Relaxed surfaces of Ir2S3O12 (Ia-3d)

Miller indices refer to the conventional cell with roughly a = 11.6 Å. A slab's termination, or an adsorbate's site, needn't be the most stable one. Unless it was free, the lattice is the bulk crystal's, which may come from another functional.

A (100) slab (16 Ir, 96 O and 24 S atoms), relaxed in r2SCAN:
136
Lattice="11.699 0 0 0 11.699 0 0 0 26.019" pbc="T T F"
O 7.919 2.575 7.108
O 3.78 3.275 7.108
O 10.687 0.563 7.325
O 1.012 5.287 7.325
S 0 8.774 7.572
O 7.549 7.219 7.751
O 4.15 10.329 7.751
O 3.253 0.834 8.135
O 8.446 5.015 8.135
O 2.518 6.979 8.13
O 9.181 10.57 8.13
O 10.61 8.227 8.441
O 1.089 9.322 8.441
S 10.054 0.056 8.495
Ir 2.962 2.892 8.527
Ir 8.737 2.957 8.527
S 1.645 5.793 8.495
S 7.723 6.137 8.77
S 3.976 11.412 8.77
Ir 8.737 8.699 8.963
Ir 2.962 8.85 8.963
O 9.079 1.079 9.12
O 2.62 4.771 9.12
O 1.053 2.338 9.284
O 10.646 3.511 9.284
O 5.204 0.227 9.445
O 6.495 5.622 9.445
O 4.813 8.188 9.41
O 6.886 9.36 9.41
O 0.642 6.187 9.542
O 11.057 11.362 9.542
O 8.557 6.879 9.794
O 3.142 10.669 9.794
S 0 2.925 10.128
S 5.849 8.774 10.286
O 3.464 2.305 10.492
O 8.235 3.544 10.492
O 2.156 7.984 10.572
O 9.543 9.565 10.572
O 1.812 0.647 11.031
O 11.065 1.903 11.012
O 0.634 3.947 11.012
O 9.887 5.203 11.031
O 3.956 6.409 11.04
O 7.743 11.14 11.04
O 6.447 7.744 11.16
O 5.252 9.804 11.16
Ir 5.819 0.003 11.519
Ir 11.647 0.041 11.532
Ir 0.052 5.808 11.532
Ir 5.88 5.846 11.519
S 2.897 1.474 11.576
S 8.802 4.376 11.576
S 2.877 7.222 11.628
S 8.822 10.326 11.628
O 3.944 0.567 12.118
O 6.407 1.88 12.095
O 5.291 3.969 12.095
O 7.755 5.282 12.118
O 11.16 7.71 12.148
O 0.539 9.839 12.148
O 1.878 6.328 12.24
O 9.821 11.221 12.24
O 2.367 2.382 12.62
O 9.332 3.467 12.62
O 3.428 8.19 12.614
O 8.271 9.359 12.614
S 5.849 2.925 12.992
S 0 8.774 13.026
O 0.542 0.558 13.399
O 11.157 5.292 13.399
O 5.265 6.353 13.405
O 6.434 11.196 13.405
O 8.296 1.047 13.779
O 3.403 4.802 13.779
O 4.785 2.386 13.871
O 6.914 3.464 13.871
O 9.342 6.869 13.901
O 1.044 8.216 13.924
O 10.654 9.332 13.924
O 2.357 10.68 13.901
S 1.451 0.028 14.443
S 7.401 0.048 14.391
S 4.298 5.801 14.391
S 10.248 5.822 14.443
Ir 8.816 2.873 14.487
Ir 2.883 2.976 14.487
Ir 8.778 8.743 14.5
Ir 2.921 8.805 14.5
O 6.879 8.177 14.859
O 4.82 9.372 14.859
O 2.278 1.112 14.988
O 10.677 2.291 15.007
O 1.022 3.558 15.007
O 9.421 4.737 14.988
O 3.484 6.881 14.979
O 8.215 10.668 14.979
O 6.64 0.769 15.447
O 5.059 5.08 15.447
O 11.079 6.388 15.527
O 0.62 11.16 15.527
S 5.849 8.774 15.733
S 0 2.925 15.891
O 7.744 6.067 16.225
O 3.955 11.482 16.225
O 8.437 2.283 16.477
O 3.262 3.567 16.477
O 5.264 7.738 16.609
O 9.002 8.129 16.574
O 2.697 9.42 16.574
O 6.435 9.811 16.609
O 0.586 1.872 16.735
O 11.113 3.977 16.735
O 9.853 0.305 16.899
O 1.846 5.545 16.899
Ir 5.925 5.887 17.056
Ir 5.774 11.661 17.056
S 8.487 6.901 17.249
S 3.212 10.648 17.249
S 8.83 1.28 17.524
S 2.869 4.57 17.524
Ir 11.666 5.887 17.492
Ir 0.033 11.662 17.492
O 5.302 1.836 17.578
O 6.397 4.014 17.578
O 7.645 0.406 17.889
O 4.054 5.443 17.889
O 9.608 6.177 17.884
O 2.091 11.371 17.884
O 7.405 7.074 18.268
O 4.294 10.474 18.268
S 5.849 2.925 18.447
O 9.337 1.913 18.694
O 2.362 3.937 18.694
O 0.35 6.704 18.911
O 11.349 10.844 18.911

A (100) slab (16 Ir, 96 O and 24 S atoms), relaxed in r2SCAN with the first 50 atoms held:
136
Lattice="11.699 0 0 0 11.699 0 0 0 25.6032" pbc="T T F"
O 9.821 0.582 10.973
O 0.574 1.878 10.965
O 11.125 3.971 10.965
O 1.878 5.267 10.973
O 7.728 6.432 10.973
O 5.276 7.728 10.965
O 6.423 9.821 10.965
O 3.971 11.117 10.973
Ir 0 0 11.547
Ir 5.849 0 11.547
S 8.774 1.462 11.547
S 2.925 4.387 11.547
Ir 0 5.849 11.547
Ir 5.849 5.849 11.547
S 8.774 7.312 11.547
S 2.925 10.237 11.547
O 7.728 0.582 12.121
O 5.276 1.878 12.13
O 6.423 3.971 12.13
O 3.971 5.267 12.121
O 9.821 6.432 12.121
O 0.574 7.728 12.13
O 11.125 9.821 12.13
O 1.878 11.117 12.121
O 9.348 2.342 12.594
O 2.351 3.507 12.594
O 8.2 8.192 12.594
O 3.498 9.357 12.594
S 5.849 2.925 13.009
S 0 8.774 13.009
O 11.117 0.574 13.425
O 0.582 5.276 13.425
O 6.432 6.423 13.425
O 5.267 11.125 13.425
O 3.507 1.047 13.898
O 6.896 2.351 13.889
O 4.803 3.498 13.889
O 8.192 4.803 13.898
O 2.342 6.896 13.898
O 10.652 8.2 13.889
O 1.047 9.348 13.889
O 9.357 10.652 13.898
S 4.387 0 14.472
S 10.237 0 14.472
Ir 2.925 2.925 14.472
Ir 8.774 2.925 14.472
S 1.462 5.849 14.472
S 7.312 5.849 14.472
Ir 2.925 8.774 14.472
Ir 8.774 8.774 14.472
S 5.849 2.925 7.236
S 0 8.774 7.236
O 1.08 0.855 7.515
O 10.619 4.994 7.515
O 4.77 6.705 7.515
O 6.929 10.844 7.515
O 8.273 1.052 8.075
O 4.738 2.355 8.089
O 6.961 3.494 8.089
O 3.426 4.798 8.075
O 9.276 6.901 8.075
O 1.111 8.205 8.089
O 10.588 9.344 8.089
O 2.423 10.647 8.075
S 1.63 0.119 8.62
S 10.069 5.73 8.62
S 4.22 5.969 8.62
S 7.479 11.58 8.62
Ir 2.937 2.915 8.743
Ir 8.762 2.935 8.743
Ir 2.913 8.764 8.743
Ir 8.786 8.784 8.743
O 10.652 2.355 9.221
O 1.047 3.495 9.221
O 6.897 8.204 9.221
O 4.802 9.344 9.221
O 2.585 1.014 9.385
O 9.114 4.836 9.385
O 3.264 6.863 9.385
O 8.435 10.685 9.385
O 6.452 0.433 9.57
O 5.247 5.416 9.57
O 11.097 6.283 9.57
O 0.602 11.266 9.57
S 0 2.925 10.097
S 5.849 8.774 10.097
O 8.121 2.33 10.514
O 3.578 3.519 10.514
O 9.427 8.18 10.514
O 2.272 9.369 10.514
O 9.337 1.043 15.017
O 1.049 2.346 14.971
O 10.65 3.503 14.971
O 2.362 4.807 15.017
O 8.212 6.892 15.017
O 4.8 8.196 14.971
O 6.899 9.353 14.971
O 3.487 10.656 15.017
O 5.272 0.532 15.523
O 6.427 5.317 15.523
O 0.577 6.382 15.523
O 11.122 11.167 15.523
S 0 2.925 15.856
S 5.849 8.774 15.856
O 3.443 2.329 16.392
O 8.256 3.52 16.392
O 2.407 8.179 16.392
O 9.292 9.37 16.392
O 11.137 1.855 16.699
O 0.562 3.994 16.699
O 6.411 7.705 16.699
O 5.288 9.844 16.699
O 1.864 0.5 16.796
O 9.835 5.35 16.796
O 3.986 6.349 16.796
O 7.713 11.199 16.796
Ir 5.88 0.056 17.473
S 2.879 1.426 17.455
S 8.82 4.424 17.455
Ir 5.818 5.793 17.473
Ir 11.668 5.906 17.473
S 2.97 7.275 17.455
S 8.729 10.273 17.455
Ir 0.031 11.643 17.473
O 3.975 0.46 17.906
O 7.724 5.39 17.906
O 1.875 6.309 17.906
O 9.824 11.239 17.906
O 2.366 2.126 18.578
O 9.333 3.724 18.578
O 3.484 7.975 18.578
O 8.215 9.573 18.578
O 6.53 0.843 18.798
O 5.169 5.006 18.798
O 11.018 6.693 18.798
O 0.681 10.856 18.798

A (110) slab (16 Ir, 96 O and 24 S atoms), relaxed in r2SCAN with the first 64 atoms held:
136
Lattice="10.1316 0 0 -3.3772 9.5522 0 0 0 30.8587" pbc="T T F"
S -0.844 2.388 11.624
S 2.533 7.164 11.624
O 2.105 1.391 11.953
O 7.844 2.331 11.959
O 3.976 7.221 11.959
O -0.417 8.162 11.953
S 4.222 4.179 12.658
S 7.599 5.373 12.658
O -0.063 2.914 12.77
O 5.003 2.924 12.776
O 1.752 6.639 12.77
O 6.818 6.628 12.776
O 2.778 3.918 12.875
O -1.089 5.634 12.875
O 6.338 0.383 13.699
Ir 1.689 2.388 13.693
Ir 6.754 2.388 13.693
O 7.171 4.394 13.686
O 4.649 5.159 13.686
Ir 0 7.164 13.693
Ir 5.066 7.164 13.693
O 5.483 9.17 13.699
O 0.599 0.858 14.51
O 1.089 8.694 14.51
O 3.44 1.863 14.615
O 8.506 1.852 14.609
O -1.752 7.69 14.615
O 3.314 7.7 14.609
S 9.287 0.597 14.727
S 2.533 8.955 14.727
O 5.665 2.445 15.426
O 1.272 3.386 15.432
O 0.417 6.167 15.432
O 6.155 7.107 15.426
S 4.222 2.388 15.761
S -2.533 7.164 15.761
O 9.052 0.061 16.089
O 3.794 3.768 16.095
O 8.026 5.784 16.095
O 2.768 9.492 16.089
S 0.844 2.985 16.795
S 0.844 6.567 16.795
O 3.986 1.477 16.906
O -0.599 3.303 16.912
O 2.288 6.249 16.912
O -2.298 8.076 16.906
O 1.079 1.537 17.011
O 0.609 8.015 17.011
Ir 0 0 17.829
Ir 5.066 0 17.829
O 1.625 3.715 17.823
O 6.691 3.715 17.835
Ir -1.689 4.776 17.829
Ir 3.377 4.776 17.829
O 0.063 5.838 17.823
O 5.129 5.838 17.835
O 6.145 1.537 18.646
O 5.675 8.015 18.646
O 4.467 3.303 18.745
O 7.354 6.249 18.745
O 9.052 1.477 18.751
O 2.768 8.076 18.751
S 5.91 2.985 18.863
S 5.91 6.567 18.863
O 7.029 1.533 7.164
O 4.792 8.019 7.164
S 3.995 2.323 7.44
S -2.306 7.229 7.44
O 4.446 0.94 7.873
O -2.757 8.613 7.873
O -0.283 4.74 8.185
O 1.972 4.812 8.185
S 7.571 1.803 8.453
O 4.291 3.403 8.452
O 7.529 6.149 8.452
S 4.25 7.749 8.453
O 9.019 1.421 8.571
O 2.801 8.131 8.571
O 7.479 3.309 8.702
O 4.341 6.244 8.702
Ir 5.082 0.022 9.527
Ir -1.521 4.757 9.488
Ir 3.21 4.795 9.488
Ir 6.738 9.53 9.527
O 1.738 1.086 9.551
O 6.788 1.163 9.585
O 5.032 8.39 9.585
O -0.049 8.466 9.551
O 3.965 1.512 10.437
O 2.26 3.253 10.426
O -0.571 6.299 10.426
O -2.276 8.04 10.437
O -0.557 3.275 10.474
O 2.245 6.277 10.474
S 2.519 1.801 10.593
S -0.83 7.751 10.593
O 9.687 0.996 11.271
O 4.429 4.699 11.297
O 7.391 4.853 11.297
O 2.133 8.557 11.271
O -1.206 3.798 19.538
O 2.895 5.754 19.538
O 3.995 0.156 19.647
O -2.306 9.396 19.647
S -0.841 2.401 19.884
S 2.53 7.151 19.884
O 6.386 3.379 20.201
O 5.435 6.173 20.201
O 0.583 2.401 20.264
O 1.106 7.151 20.264
S 4.227 0.641 21.03
O 8.44 1.931 20.995
O 3.38 7.621 20.995
S -2.538 8.911 21.03
O 5.667 0.956 21.216
O 3.425 1.884 21.232
O -1.737 7.668 21.232
O 6.154 8.597 21.216
O 2.114 4.319 21.891
O -0.426 5.233 21.891
O 1.202 0.374 22.046
O 0.487 9.178 22.046
Ir 1.639 2.424 22.112
Ir 6.716 2.48 22.093
Ir 0.05 7.128 22.112
Ir 5.105 7.072 22.093
O 7.786 4.021 22.752
O 4.034 5.532 22.752
O -0.124 3 22.908
O 1.813 6.552 22.908
S -0.885 4.337 23.097
S 2.574 5.215 23.097
O 6.011 2.157 23.59
O 5.809 7.395 23.59
O 2.449 2.405 23.687
O -0.76 7.147 23.687
